Relaxed structures from a DFT study of Ti substituting for Si at the coincidence interface of C54 TiSi2(001) with Ta-terminated WC-type TaN(0001)

They can include metastable forms and reference structures, such as a clean host or a free molecule. Learned potentials proposed many of the starting structures, and made any amorphous part.

A slab (N57Si83Ta76Ti43), relaxed in r2SCAN with the first 59 atoms held:
259
Lattice="11.873 4.1324 0 2.3153 12.3972 0 0 0 34.83" pbc="T T F"
N 11.844 4.145 13.745
N 8.96 4.377 13.738
N 6.085 4.59 13.733
N 10.556 6.762 13.746
N 7.686 6.989 13.722
N 4.837 7.207 13.717
N 1.982 7.398 13.747
N 12.201 9.172 13.735
N 6.466 9.595 13.705
N 3.54 9.807 13.711
N 9.671 14.342 13.713
N 4.454 2.196 13.775
N 1.575 2.393 13.783
N 3.201 4.788 13.755
N 9.325 9.377 13.777
N 10.945 11.767 13.788
N 8.063 11.978 13.762
N 5.159 12.203 13.761
N 12.563 14.166 13.763
Ta 7.452 3.585 15.12
Ta 4.952 8.907 15.101
Ta 4.6 3.892 15.247
Ta 1.677 4.059 15.21
Ta 11.893 5.793 15.221
Ta 8.993 6.063 15.205
Ta 6.201 6.26 15.228
Ta 3.402 6.442 15.21
Ta 10.73 8.451 15.205
Ta 7.803 8.623 15.22
Ta 2.095 9.028 15.248
Ta 12.369 10.837 15.216
Ta 6.556 11.261 15.179
Ta 3.634 11.432 15.209
Ta 11.091 13.462 15.218
Ta 8.157 13.649 15.183
Ta 2.965 1.464 15.34
Ta 9.436 11.041 15.331
Ta 12.641 15.888 15.252
Si 10.111 5.504 17.448
Si 2.297 7.098 17.423
Si 11.968 9.564 17.449
Si 7.32 9.838 17.435
Si 5.025 10.939 17.399
Si 9.688 13.972 17.405
Si 5.088 2.686 17.46
Si 5.08 5.472 17.479
Si 7.348 7.04 17.46
Si 12.4 7.008 17.458
Ti 7.539 4.386 17.619
Ti 4.884 8.118 17.614
Si 2.646 9.87 17.597
Si 12.076 15.005 17.581
Ti 2.792 4.176 17.679
Ti 9.619 8.371 17.657
Ti 11.904 12.332 17.666
Ti 2.766 12.532 17.655
Ti 7.364 12.45 17.655
Si 2.771 1.491 17.88
Si 9.625 11.016 17.877
Ta 2.973 1.469 6.51
Ta 7.47 3.642 6.503
Ta 4.588 3.86 6.507
Ta 1.707 4.078 6.51
Ta 11.966 5.819 6.509
Ta 9.086 6.036 6.504
Ta 6.204 6.253 6.501
Ta 3.323 6.47 6.504
Ta 10.701 8.429 6.508
Ta 7.821 8.647 6.503
Ta 4.939 8.864 6.5
Ta 2.058 9.081 6.504
Ta 12.316 10.82 6.508
Ta 9.436 11.039 6.509
Ta 6.555 11.258 6.506
Ta 3.674 11.475 6.506
Ta 11.05 13.43 6.507
Ta 8.169 13.648 6.508
Ta 12.666 15.823 6.506
N 4.471 2.192 7.983
N 1.591 2.411 7.985
N 11.849 4.152 7.981
N 8.969 4.368 7.977
N 6.086 4.585 7.976
N 3.206 4.802 7.981
N 10.585 6.762 7.981
N 7.704 6.979 7.975
N 4.822 7.195 7.974
N 1.941 7.413 7.979
N 12.2 9.153 7.983
N 9.32 9.373 7.981
N 6.439 9.59 7.975
N 3.556 9.807 7.976
N 10.934 11.763 7.983
N 8.055 11.981 7.982
N 5.172 12.2 7.981
N 12.549 14.155 7.979
N 9.668 14.371 7.98
Ta 2.971 1.469 9.411
Ta 7.468 3.642 9.397
Ta 4.586 3.859 9.404
Ta 1.707 4.077 9.408
Ta 11.964 5.819 9.407
Ta 9.084 6.036 9.399
Ta 6.204 6.253 9.395
Ta 3.322 6.469 9.399
Ta 10.7 8.429 9.405
Ta 7.821 8.647 9.398
Ta 4.939 8.864 9.392
Ta 2.058 9.08 9.4
Ta 12.316 10.82 9.406
Ta 9.436 11.039 9.409
Ta 6.554 11.258 9.401
Ta 3.672 11.475 9.401
Ta 11.05 13.429 9.404
Ta 8.168 13.647 9.404
Ta 12.665 15.823 9.402
N 4.823 7.195 10.845
N 6.442 9.592 10.847
N 3.555 9.808 10.849
N 4.466 2.191 10.867
N 1.59 2.409 10.869
N 11.846 4.152 10.86
N 8.968 4.368 10.852
N 6.084 4.584 10.852
N 3.205 4.799 10.859
N 10.582 6.762 10.859
N 7.703 6.98 10.851
N 1.944 7.412 10.858
N 12.2 9.154 10.862
N 9.322 9.376 10.861
N 10.935 11.761 10.864
N 8.057 11.98 10.861
N 5.171 12.204 10.863
N 12.551 14.155 10.859
N 9.668 14.368 10.854
Ta 2.965 1.468 12.334
Ta 7.467 3.639 12.291
Ta 4.583 3.855 12.313
Ta 1.704 4.075 12.317
Ta 11.957 5.819 12.316
Ta 9.082 6.037 12.303
Ta 6.2 6.252 12.294
Ta 3.327 6.464 12.304
Ta 10.699 8.433 12.312
Ta 7.825 8.654 12.299
Ta 4.942 8.866 12.281
Ta 2.059 9.081 12.308
Ta 12.321 10.821 12.314
Ta 9.443 11.039 12.332
Ta 6.557 11.261 12.303
Ta 3.67 11.477 12.304
Ta 11.054 13.424 12.311
Ta 8.168 13.643 12.307
Ta 12.662 15.821 12.311
Ti 3.792 6.246 19.625
Ti 8.613 6.255 19.613
Si 8.682 3.51 19.702
Si 6.182 4.847 19.689
Si 10.97 4.837 19.717
Si 1.404 4.869 19.703
Si 11.001 7.626 19.676
Si 6.228 7.657 19.693
Si 3.725 8.987 19.705
Ti 6.153 10.379 19.699
Si 13.292 11.798 19.724
Ti 8.562 14.521 19.716
Ti 1.459 2.144 19.805
Si 3.914 3.477 19.787
Si 8.49 9.03 19.767
Ti 10.945 10.354 19.798
Si 3.851 11.778 19.795
Si 8.531 11.797 19.83
Si 6.191 13.108 19.834
Si 10.862 13.121 19.803
Ti 13.296 14.517 19.773
Si 8.55 4.878 21.818
Ti 6.199 6.25 21.838
Si 3.849 7.621 21.829
Si 8.606 7.627 21.825
Si 1.449 0.719 21.9
Ti 3.847 2.128 21.926
Si 1.51 3.542 21.908
Si 6.26 3.535 21.87
Si 3.794 4.872 21.862
Ti 10.974 6.248 21.855
Ti 1.435 6.251 21.87
Si 6.124 8.974 21.853
Si 10.899 8.957 21.894
Ti 3.794 10.359 21.881
Ti 8.546 10.373 21.906
Si 6.198 11.746 21.902
Si 10.941 11.776 21.894
Si 13.271 13.123 21.874
Si 8.504 13.152 21.916
Ti 10.913 14.544 21.878
Si 13.32 15.906 21.876
Si 0.307 1.44 24.009
Si 7.359 2.796 24.006
Ti 5.007 4.167 24.029
Ti 9.772 4.19 23.973
Si 2.663 5.556 24.017
Si 7.418 5.554 23.972
Si 4.966 6.931 23.974
Si 9.732 6.931 23.96
Ti 2.626 8.309 23.975
Ti 7.385 8.311 23.972
Ti 12.131 8.31 24.021
Si 5.029 9.703 24.007
Si 9.79 9.721 24.01
Si 2.578 11.076 23.997
Si 7.326 11.056 24.006
Si 12.091 11.059 23.993
Ti 4.98 12.444 24.016
Ti 9.729 12.449 24.023
Si 12.136 13.831 23.97
Si 7.373 13.854 24.043
Si 2.603 2.776 24.064
Si 5.033 5.607 26.115
Si 9.791 5.574 26.091
Si 2.581 6.945 26.119
Si 7.354 6.917 26.097
Si 12.124 6.926 26.144
Ti 9.759 8.307 26.115
Si 2.618 9.704 26.086
Si 7.418 9.699 26.119
Si 12.118 9.737 26.135
Ti 7.37 12.437 26.128
Ti 12.115 12.454 26.118
Si 9.785 13.851 26.148
Si 12.097 15.179 26.086
Si 2.677 1.396 26.172
Ti 2.64 4.198 26.23
Ti 7.389 4.191 26.16
Ti 4.996 8.318 26.158
Si 5 11.101 26.196
Si 9.673 11.085 26.203
Ti 2.605 12.434 26.184
Si 4.979 2.743 26.267
Si 8.795 3.485 28.195
Si 10.843 4.949 28.207
Si 1.291 4.997 28.248
Ti 8.566 6.218 28.229
Ti 3.801 6.287 28.228
Si 6.323 7.554 28.225
Si 1.518 7.673 28.242
Si 8.542 8.989 28.224
Si 3.713 9.19 28.204
Si 10.885 13.08 28.243
Ti 13.328 14.559 28.223
Ti 1.423 2.191 28.288
Ti 6.442 2.29 28.34
Si 6.034 4.974 28.254
Si 10.987 7.631 28.256
Ti 6.233 10.291 28.289
Ti 10.883 10.404 28.29
Si 4.061 11.848 28.351
Si 8.483 11.944 28.418
Ti 6.267 13.344 28.362
Si 3.968 3.521 28.516

A slab (N57Si83Ta76Ti43), relaxed in r2SCAN with the first 59 atoms held:
259
Lattice="11.873 4.1324 0 2.3153 12.3972 0 0 0 34.83" pbc="T T F"
N 11.844 4.145 13.745
N 8.96 4.377 13.738
N 6.085 4.59 13.733
N 10.556 6.762 13.746
N 7.686 6.989 13.722
N 4.837 7.207 13.717
N 1.982 7.398 13.747
N 12.201 9.172 13.735
N 6.466 9.595 13.705
N 3.54 9.807 13.711
N 9.671 14.342 13.713
N 4.454 2.196 13.775
N 1.575 2.393 13.783
N 3.201 4.788 13.755
N 9.325 9.377 13.777
N 10.945 11.767 13.788
N 8.063 11.978 13.762
N 5.159 12.203 13.761
N 12.563 14.166 13.763
Ta 7.452 3.585 15.12
Ta 4.952 8.907 15.101
Ta 4.6 3.892 15.247
Ta 1.677 4.059 15.21
Ta 11.893 5.793 15.221
Ta 8.993 6.063 15.205
Ta 6.201 6.26 15.228
Ta 3.402 6.442 15.21
Ta 10.73 8.451 15.205
Ta 7.803 8.623 15.22
Ta 2.095 9.028 15.248
Ta 12.369 10.837 15.216
Ta 6.556 11.261 15.179
Ta 3.634 11.432 15.209
Ta 11.091 13.462 15.218
Ta 8.157 13.649 15.183
Ta 2.965 1.464 15.34
Ta 9.436 11.041 15.331
Ta 12.641 15.888 15.252
Si 10.111 5.504 17.448
Si 2.297 7.098 17.423
Si 11.968 9.564 17.449
Si 7.32 9.838 17.435
Si 5.025 10.939 17.399
Si 9.688 13.972 17.405
Si 5.088 2.686 17.46
Si 5.08 5.472 17.479
Si 7.348 7.04 17.46
Si 12.4 7.008 17.458
Ti 7.539 4.386 17.619
Ti 4.884 8.118 17.614
Si 2.646 9.87 17.597
Si 12.076 15.005 17.581
Ti 2.792 4.176 17.679
Ti 9.619 8.371 17.657
Ti 11.904 12.332 17.666
Ti 2.766 12.532 17.655
Ti 7.364 12.45 17.655
Si 2.771 1.491 17.88
Si 9.625 11.016 17.877
Ta 2.973 1.469 6.51
Ta 7.47 3.642 6.503
Ta 4.588 3.86 6.507
Ta 1.707 4.078 6.51
Ta 11.966 5.819 6.509
Ta 9.086 6.036 6.504
Ta 6.204 6.253 6.501
Ta 3.323 6.47 6.504
Ta 10.701 8.429 6.508
Ta 7.821 8.647 6.503
Ta 4.939 8.864 6.5
Ta 2.058 9.081 6.504
Ta 12.316 10.82 6.508
Ta 9.436 11.039 6.509
Ta 6.555 11.258 6.506
Ta 3.674 11.475 6.505
Ta 11.05 13.43 6.507
Ta 8.169 13.648 6.508
Ta 12.666 15.823 6.506
N 4.471 2.192 7.983
N 1.591 2.411 7.985
N 11.849 4.152 7.981
N 8.969 4.368 7.977
N 6.086 4.585 7.976
N 3.206 4.802 7.981
N 10.585 6.762 7.981
N 7.704 6.979 7.975
N 4.822 7.195 7.974
N 1.941 7.413 7.979
N 12.2 9.153 7.983
N 9.32 9.373 7.981
N 6.439 9.59 7.975
N 3.556 9.807 7.976
N 10.934 11.763 7.983
N 8.055 11.981 7.982
N 5.172 12.2 7.981
N 12.549 14.155 7.979
N 9.668 14.371 7.98
Ta 2.971 1.469 9.411
Ta 7.468 3.642 9.397
Ta 4.586 3.859 9.404
Ta 1.707 4.077 9.408
Ta 11.964 5.819 9.407
Ta 9.084 6.036 9.399
Ta 6.204 6.253 9.395
Ta 3.322 6.469 9.399
Ta 10.7 8.429 9.405
Ta 7.821 8.647 9.398
Ta 4.939 8.864 9.392
Ta 2.058 9.08 9.4
Ta 12.316 10.82 9.406
Ta 9.436 11.039 9.409
Ta 6.554 11.258 9.401
Ta 3.672 11.475 9.401
Ta 11.05 13.429 9.404
Ta 8.168 13.647 9.404
Ta 12.665 15.823 9.402
N 4.823 7.195 10.845
N 6.442 9.592 10.847
N 3.555 9.808 10.849
N 4.466 2.191 10.867
N 1.59 2.409 10.869
N 11.846 4.152 10.86
N 8.968 4.368 10.852
N 6.084 4.584 10.852
N 3.205 4.799 10.859
N 10.582 6.762 10.859
N 7.703 6.98 10.851
N 1.944 7.412 10.858
N 12.2 9.154 10.862
N 9.322 9.376 10.861
N 10.935 11.761 10.865
N 8.057 11.98 10.861
N 5.171 12.204 10.863
N 12.551 14.155 10.859
N 9.668 14.368 10.855
Ta 2.965 1.468 12.334
Ta 7.467 3.639 12.291
Ta 4.583 3.856 12.313
Ta 1.704 4.075 12.317
Ta 11.957 5.819 12.316
Ta 9.082 6.037 12.303
Ta 6.2 6.252 12.294
Ta 3.327 6.464 12.304
Ta 10.699 8.433 12.312
Ta 7.825 8.654 12.299
Ta 4.942 8.866 12.281
Ta 2.059 9.081 12.308
Ta 12.321 10.821 12.314
Ta 9.443 11.039 12.332
Ta 6.557 11.261 12.303
Ta 3.67 11.477 12.304
Ta 11.054 13.424 12.311
Ta 8.168 13.643 12.307
Ta 12.662 15.821 12.311
Ti 3.794 6.251 19.618
Ti 8.615 6.256 19.612
Si 8.682 3.509 19.702
Si 6.184 4.848 19.684
Si 10.97 4.835 19.716
Si 1.407 4.873 19.695
Si 10.999 7.626 19.674
Si 6.23 7.661 19.692
Si 3.726 8.991 19.706
Ti 6.155 10.384 19.704
Si 13.294 11.803 19.72
Ti 8.562 14.52 19.712
Ti 1.458 2.142 19.808
Si 3.913 3.473 19.78
Si 8.491 9.034 19.77
Ti 10.946 10.358 19.797
Si 3.852 11.78 19.801
Si 8.536 11.799 19.835
Si 6.189 13.104 19.838
Si 10.86 13.12 19.805
Ti 13.298 14.517 19.774
Si 3.787 4.877 21.832
Si 8.553 4.879 21.817
Ti 6.197 6.25 21.834
Ti 10.979 6.248 21.849
Si 3.85 7.622 21.83
Si 8.607 7.628 21.823
Si 1.458 0.717 21.912
Ti 3.858 2.123 21.924
Si 1.509 3.545 21.902
Si 6.271 3.532 21.857
Ti 1.427 6.255 21.859
Si 6.125 8.976 21.853
Si 10.905 8.954 21.887
Ti 3.792 10.358 21.887
Ti 8.539 10.379 21.917
Si 6.192 11.75 21.929
Si 10.947 11.776 21.901
Si 13.269 13.124 21.878
Si 8.503 13.153 21.919
Ti 10.919 14.542 21.884
Si 13.323 15.909 21.879
Si 9.732 6.928 23.949
Si 0.309 1.45 24.017
Si 2.611 2.782 24.027
Si 7.361 2.804 23.996
Ti 5.014 4.19 23.979
Ti 9.766 4.188 23.976
Si 2.672 5.57 23.963
Si 7.42 5.564 23.968
Si 4.976 6.925 23.984
Ti 2.629 8.316 23.979
Ti 7.387 8.317 23.968
Ti 12.137 8.318 24.024
Si 5.04 9.699 24
Si 9.799 9.708 23.99
Si 12.099 11.05 24.015
Si 2.578 11.084 24
Ti 9.734 12.456 24.019
Si 12.138 13.829 23.988
Si 7.337 11.073 24.057
Ti 4.986 12.47 24.064
Si 7.38 13.857 24.075
Ti 2.624 4.2 26.107
Si 9.78 5.593 26.085
Si 2.603 6.918 26.094
Si 7.378 6.919 26.079
Ti 9.759 8.311 26.095
Si 2.639 9.708 26.107
Si 7.428 9.67 26.14
Si 4.97 11.024 26.143
Si 9.748 11.03 26.132
Si 9.732 13.851 26.129
Si 12.075 15.199 26.1
Si 4.998 2.858 26.154
Ti 7.399 4.201 26.164
Si 5.013 5.53 26.162
Si 12.074 6.922 26.161
Ti 5.007 8.308 26.161
Si 12.194 9.679 26.2
Ti 2.61 12.443 26.174
Ti 12.113 12.456 26.152
Si 2.686 1.507 26.277
Ti 7.349 12.438 26.251
Si 8.69 3.423 28.216
Si 10.752 4.862 28.198
Ti 8.542 6.193 28.227
Si 6.311 7.468 28.199
Si 1.529 7.572 28.197
Si 3.679 9.08 28.235
Ti 6.213 10.344 28.239
Si 10.806 13.171 28.243
Ti 13.287 14.524 28.225
Ti 3.715 3.282 28.343
Si 5.94 4.761 28.313
Ti 3.804 6.334 28.27
Si 10.925 7.719 28.263
Si 8.544 8.929 28.266
Ti 10.996 10.375 28.283
Si 8.712 11.621 28.251
Si 3.959 11.655 28.282
Ti 8.54 14.446 28.276
Ti 1.218 1.961 28.352
Si 1.525 4.721 28.401
Si 5.995 13.118 28.535

A slab (N57Si83Ta76Ti43), relaxed in r2SCAN with the first 59 atoms held:
259
Lattice="11.873 4.1324 0 2.3153 12.3972 0 0 0 34.83" pbc="T T F"
N 11.844 4.145 13.745
N 8.96 4.377 13.738
N 6.085 4.59 13.733
N 10.556 6.762 13.746
N 7.686 6.989 13.722
N 4.837 7.207 13.717
N 1.982 7.398 13.747
N 12.201 9.172 13.735
N 6.466 9.595 13.705
N 3.54 9.807 13.711
N 9.671 14.342 13.713
N 4.454 2.196 13.775
N 1.575 2.393 13.783
N 3.201 4.788 13.755
N 9.325 9.377 13.777
N 10.945 11.767 13.788
N 8.063 11.978 13.762
N 5.159 12.203 13.761
N 12.563 14.166 13.763
Ta 7.452 3.585 15.12
Ta 4.952 8.907 15.101
Ta 4.6 3.892 15.247
Ta 1.677 4.059 15.21
Ta 11.893 5.793 15.221
Ta 8.993 6.063 15.205
Ta 6.201 6.26 15.228
Ta 3.402 6.442 15.21
Ta 10.73 8.451 15.205
Ta 7.803 8.623 15.22
Ta 2.095 9.028 15.248
Ta 12.369 10.837 15.216
Ta 6.556 11.261 15.179
Ta 3.634 11.432 15.209
Ta 11.091 13.462 15.218
Ta 8.157 13.649 15.183
Ta 2.965 1.464 15.34
Ta 9.436 11.041 15.331
Ta 12.641 15.888 15.252
Si 10.111 5.504 17.448
Si 2.297 7.098 17.423
Si 11.968 9.564 17.449
Si 7.32 9.838 17.435
Si 5.025 10.939 17.399
Si 9.688 13.972 17.405
Si 5.088 2.686 17.46
Si 5.08 5.472 17.479
Si 7.348 7.04 17.46
Si 12.4 7.008 17.458
Ti 7.539 4.386 17.619
Ti 4.884 8.118 17.614
Si 2.646 9.87 17.597
Si 12.076 15.005 17.581
Ti 2.792 4.176 17.679
Ti 9.619 8.371 17.657
Ti 11.904 12.332 17.666
Ti 2.766 12.532 17.655
Ti 7.364 12.45 17.655
Si 2.771 1.491 17.88
Si 9.625 11.016 17.877
Ta 2.973 1.469 6.51
Ta 7.47 3.642 6.503
Ta 4.588 3.86 6.507
Ta 1.707 4.078 6.51
Ta 11.966 5.819 6.509
Ta 9.086 6.036 6.504
Ta 6.204 6.253 6.501
Ta 3.323 6.47 6.504
Ta 10.701 8.429 6.508
Ta 7.821 8.647 6.503
Ta 4.939 8.864 6.5
Ta 2.058 9.081 6.504
Ta 12.316 10.82 6.508
Ta 9.436 11.039 6.509
Ta 6.555 11.258 6.506
Ta 3.674 11.475 6.506
Ta 11.05 13.43 6.507
Ta 8.169 13.648 6.508
Ta 12.666 15.823 6.506
N 4.471 2.192 7.983
N 1.591 2.411 7.985
N 11.849 4.152 7.981
N 8.969 4.368 7.977
N 6.086 4.585 7.976
N 3.206 4.802 7.981
N 10.585 6.762 7.981
N 7.704 6.979 7.975
N 4.822 7.195 7.974
N 1.941 7.413 7.979
N 12.2 9.153 7.983
N 9.32 9.373 7.981
N 6.439 9.59 7.975
N 3.556 9.807 7.976
N 10.934 11.763 7.983
N 8.055 11.981 7.982
N 5.172 12.2 7.981
N 12.549 14.155 7.979
N 9.668 14.371 7.98
Ta 2.971 1.469 9.411
Ta 7.468 3.642 9.397
Ta 4.586 3.859 9.404
Ta 1.706 4.077 9.408
Ta 11.964 5.819 9.407
Ta 9.084 6.036 9.399
Ta 6.204 6.253 9.395
Ta 3.322 6.469 9.399
Ta 10.7 8.429 9.405
Ta 7.821 8.647 9.398
Ta 4.939 8.864 9.392
Ta 2.058 9.08 9.4
Ta 12.316 10.82 9.406
Ta 9.436 11.039 9.409
Ta 6.554 11.258 9.401
Ta 3.672 11.475 9.401
Ta 11.05 13.429 9.404
Ta 8.168 13.647 9.404
Ta 12.665 15.823 9.402
N 4.823 7.195 10.845
N 6.442 9.592 10.847
N 3.555 9.808 10.849
N 4.466 2.191 10.867
N 1.59 2.409 10.869
N 11.846 4.152 10.86
N 8.968 4.368 10.852
N 6.084 4.584 10.852
N 3.205 4.799 10.859
N 10.582 6.762 10.859
N 7.703 6.98 10.851
N 1.944 7.412 10.858
N 12.2 9.154 10.862
N 9.322 9.376 10.861
N 10.935 11.761 10.864
N 8.057 11.98 10.861
N 5.171 12.204 10.863
N 12.551 14.155 10.859
N 9.668 14.368 10.854
Ta 2.965 1.468 12.335
Ta 7.467 3.639 12.291
Ta 4.583 3.855 12.313
Ta 1.704 4.075 12.317
Ta 11.957 5.819 12.316
Ta 9.082 6.037 12.303
Ta 6.2 6.252 12.294
Ta 3.327 6.464 12.304
Ta 10.699 8.433 12.312
Ta 7.825 8.654 12.299
Ta 4.942 8.866 12.281
Ta 2.059 9.081 12.308
Ta 12.321 10.821 12.314
Ta 9.443 11.039 12.332
Ta 6.557 11.261 12.303
Ta 3.67 11.477 12.304
Ta 11.054 13.424 12.311
Ta 8.168 13.643 12.307
Ta 12.662 15.821 12.311
Ti 3.793 6.252 19.619
Ti 8.614 6.255 19.616
Si 8.685 3.512 19.704
Si 6.186 4.85 19.682
Si 10.969 4.832 19.725
Si 1.407 4.875 19.694
Si 10.998 7.621 19.675
Si 6.229 7.664 19.693
Si 3.728 8.994 19.707
Ti 6.155 10.381 19.703
Si 13.295 11.804 19.723
Ti 8.562 14.521 19.709
Ti 1.459 2.139 19.808
Si 3.914 3.478 19.781
Si 8.49 9.029 19.77
Ti 10.946 10.356 19.794
Si 3.852 11.779 19.801
Si 8.531 11.795 19.828
Si 6.189 13.105 19.837
Si 10.863 13.124 19.801
Ti 13.299 14.519 19.778
Si 6.267 3.531 21.85
Si 3.785 4.885 21.84
Si 8.552 4.878 21.827
Ti 6.2 6.249 21.829
Si 3.848 7.629 21.824
Si 8.605 7.629 21.83
Si 1.457 0.717 21.922
Ti 3.855 2.13 21.921
Si 1.506 3.544 21.897
Ti 10.977 6.248 21.862
Ti 1.432 6.254 21.864
Si 6.12 8.974 21.858
Si 10.903 8.955 21.881
Ti 3.788 10.365 21.89
Ti 8.537 10.378 21.907
Si 6.191 11.75 21.919
Si 10.946 11.774 21.89
Si 13.266 13.121 21.884
Si 8.514 13.154 21.903
Ti 10.924 14.54 21.883
Si 13.332 15.909 21.896
Si 4.969 6.928 23.949
Si 0.302 1.431 24.037
Si 2.596 2.805 24.019
Si 7.367 2.806 23.982
Ti 5.016 4.185 23.974
Ti 9.77 4.186 23.992
Si 2.666 5.576 24.002
Si 7.419 5.589 23.979
Si 9.727 6.924 23.964
Ti 2.63 8.309 23.986
Ti 7.38 8.315 23.988
Ti 12.131 8.316 24.005
Si 5.023 9.721 24.009
Si 9.793 9.704 23.978
Si 7.329 11.054 24.037
Si 12.099 11.074 24.002
Ti 9.739 12.453 24.005
Si 7.378 13.819 24.025
Si 12.145 13.833 24
Si 2.575 11.047 24.051
Ti 4.974 12.43 24.063
Si 5.002 2.801 26.116
Ti 7.402 4.188 26.132
Si 5.044 5.588 26.09
Si 9.766 5.6 26.11
Ti 5.018 8.305 26.093
Ti 9.758 8.313 26.097
Si 2.646 9.655 26.145
Si 12.123 9.718 26.107
Si 9.731 11.038 26.111
Si 9.755 13.846 26.114
Si 12.097 15.193 26.116
Si 2.674 1.476 26.152
Ti 2.632 4.196 26.178
Si 2.637 6.982 26.174
Si 7.314 6.956 26.171
Si 12.089 6.951 26.151
Si 7.441 9.703 26.15
Ti 12.118 12.444 26.178
Ti 2.609 12.46 26.235
Ti 7.347 12.454 26.188
Si 4.954 10.993 26.27
Ti 1.428 2.151 28.248
Si 3.964 3.422 28.241
Si 8.694 3.474 28.232
Si 6.126 4.921 28.192
Si 1.331 5.047 28.217
Si 10.795 5.005 28.233
Si 8.753 11.778 28.219
Si 10.82 13.214 28.226
Ti 8.541 14.512 28.239
Ti 3.847 6.167 28.273
Ti 8.513 6.254 28.262
Si 1.699 7.733 28.328
Si 10.965 7.694 28.272
Si 8.575 8.906 28.255
Ti 3.922 9.205 28.338
Ti 10.96 10.432 28.252
Ti 6.418 10.534 28.345
Si 5.996 13.236 28.289
Ti 13.282 14.584 28.264
Si 6.121 7.78 28.389
Si 3.954 11.77 28.526
